Relaxed structures: P4/nmm LiOH(001) on Pca21 ZrO2(100)

2 cells of LiOH(001) on 1 of ZrO2(100), with [1-10] along [010]; the film is strained by +2.6% and +2.2% in the plane and −2.3% along its normal. The learned potential PET-MAD placed the film on the substrate, for up to three pairs of terminations. DFT then relaxed up to 6 Å on each side of the interface, with the rest of the substrate held and the rest of the film rigid, and the same atoms of each slab alone.

The interface (20 H, 20 Li, 48 O and 14 Zr atoms), relaxed in r2SCAN+rVV10:
102
Lattice="5.0641 0 0 0 5.0854 0 0 0 51.2" pbc="T T F"
O 0.026 3.837 6.788
O 2.509 1.144 6.971
Zr 1.216 2.555 7.738
Zr 3.831 5.036 7.894
O 2.74 3.485 8.593
O 0.097 1.267 8.85
O 0.111 3.8 9.387
O 2.765 0.863 9.716
Zr 3.851 2.543 10.335
Zr 1.19 5.065 10.623
O 2.205 3.311 11.218
O 4.886 1.264 11.636
O 4.88 3.803 11.958
O 2.175 0.709 12.429
Zr 1.179 2.551 12.965
Zr 3.885 0.008 13.289
O 2.889 3.252 13.825
O 0.195 1.272 14.353
O 0.195 3.814 14.537
O 2.889 0.709 15.065
Zr 3.885 2.551 15.601
Zr 1.179 0.008 15.925
O 2.175 3.252 16.461
O 4.869 1.272 16.988
O 4.869 3.814 17.173
O 2.175 0.709 17.7
Zr 1.179 2.551 18.237
Zr 3.885 0.008 18.561
O 2.889 3.252 19.097
O 0.188 1.271 19.602
O 0.176 3.82 19.85
O 2.872 0.733 20.33
Zr 3.884 2.537 20.886
Zr 1.187 0.005 21.195
O 2.183 3.277 21.686
O 4.901 1.26 22.202
O 4.895 3.849 22.598
O 2.236 0.766 22.99
Zr 1.245 2.516 23.461
Zr 3.917 0.066 23.942
O 2.684 3.454 24.401
O 5.012 1.621 24.848
H 1.829 0.201 25.283
H 4.962 3.168 25.349
O 5.04 4.126 25.552
O 2.52 0.662 25.784
Li 3.329 2.379 25.845
Li 1.095 1.809 26.642
Li 3.743 4.77 26.947
Li 1.209 4.508 26.981
O 2.471 3.204 27.369
O 0.086 0.686 27.773
H 2.634 2.868 28.256
H 4.985 1.005 28.663
H 2.113 0.664 29.076
H 4.883 3.377 29.064
O 2.312 0.711 30.016
O 4.845 3.253 30.016
Li 1.045 1.981 30.82
Li 3.578 1.982 30.823
Li 1.046 4.525 30.823
Li 3.577 4.524 30.82
O 4.844 0.711 31.626
O 2.312 3.254 31.626
H 4.843 0.712 32.59
H 2.311 3.255 32.59
H 2.314 0.712 33.043
H 4.846 3.255 33.043
O 2.312 0.711 34.007
O 4.845 3.253 34.007
Li 1.045 1.981 34.811
Li 3.578 1.982 34.813
Li 1.046 4.525 34.813
Li 3.577 4.524 34.811
O 4.844 0.711 35.617
O 2.312 3.254 35.617
H 4.843 0.712 36.58
H 2.311 3.255 36.58
H 2.314 0.712 37.034
H 4.846 3.255 37.034
O 2.312 0.711 37.998
O 4.845 3.253 37.998
Li 1.045 1.981 38.802
Li 3.578 1.982 38.804
Li 1.046 4.525 38.804
Li 3.577 4.524 38.802
O 4.844 0.711 39.607
O 2.312 3.254 39.607
H 4.836 0.709 40.566
H 2.304 3.251 40.566
H 2.309 0.706 40.996
H 4.841 3.248 40.996
O 2.318 0.711 41.956
O 4.85 3.254 41.956
Li 1.048 1.982 42.763
Li 3.582 1.984 42.764
Li 1.05 4.526 42.764
Li 3.581 4.525 42.763
O 4.849 0.712 43.57
O 2.317 3.254 43.57
H 4.846 0.704 44.527
H 2.314 3.247 44.527

The strained slab of P4/nmm LiOH(001) alone (20 H, 20 Li and 20 O atoms), relaxed in r2SCAN+rVV10:
60
Lattice="5.0641 0 0 0 5.0854 0 0 0 33.6" pbc="T T F"
H 2.306 0.673 7.08
H 4.851 3.208 7.08
O 2.312 0.674 8.038
O 4.847 3.216 8.037
Li 1.047 1.946 8.848
Li 3.579 1.944 8.842
Li 1.046 4.488 8.846
Li 3.578 4.487 8.839
O 4.848 0.673 9.649
O 2.317 3.217 9.649
H 4.824 0.667 10.609
H 2.305 3.216 10.61
H 2.297 0.692 11.05
H 4.835 3.233 11.049
O 2.316 0.692 12.009
O 4.848 3.234 12.009
Li 1.048 1.962 12.813
Li 3.581 1.963 12.815
Li 1.049 4.505 12.815
Li 3.58 4.505 12.813
O 4.847 0.692 13.619
O 2.315 3.235 13.619
H 4.846 0.693 14.582
H 2.314 3.236 14.582
H 2.317 0.693 15.036
H 4.849 3.235 15.036
O 2.316 0.692 16
O 4.848 3.234 16
Li 1.048 1.962 16.804
Li 3.581 1.963 16.806
Li 1.049 4.505 16.806
Li 3.58 4.505 16.804
O 4.847 0.692 17.609
O 2.315 3.235 17.609
H 4.846 0.693 18.573
H 2.314 3.236 18.573
H 2.317 0.693 19.027
H 4.849 3.235 19.027
O 2.316 0.692 19.99
O 4.848 3.234 19.99
Li 1.048 1.962 20.795
Li 3.581 1.963 20.797
Li 1.049 4.505 20.797
Li 3.58 4.505 20.795
O 4.847 0.692 21.6
O 2.315 3.235 21.6
H 4.839 0.69 22.559
H 2.307 3.232 22.559
H 2.312 0.687 22.989
H 4.845 3.229 22.989
O 2.321 0.692 23.949
O 4.854 3.235 23.949
Li 1.052 1.963 24.756
Li 3.585 1.965 24.757
Li 1.053 4.507 24.757
Li 3.584 4.506 24.756
O 4.852 0.693 25.563
O 2.32 3.235 25.563
H 4.849 0.685 26.52
H 2.317 3.228 26.52
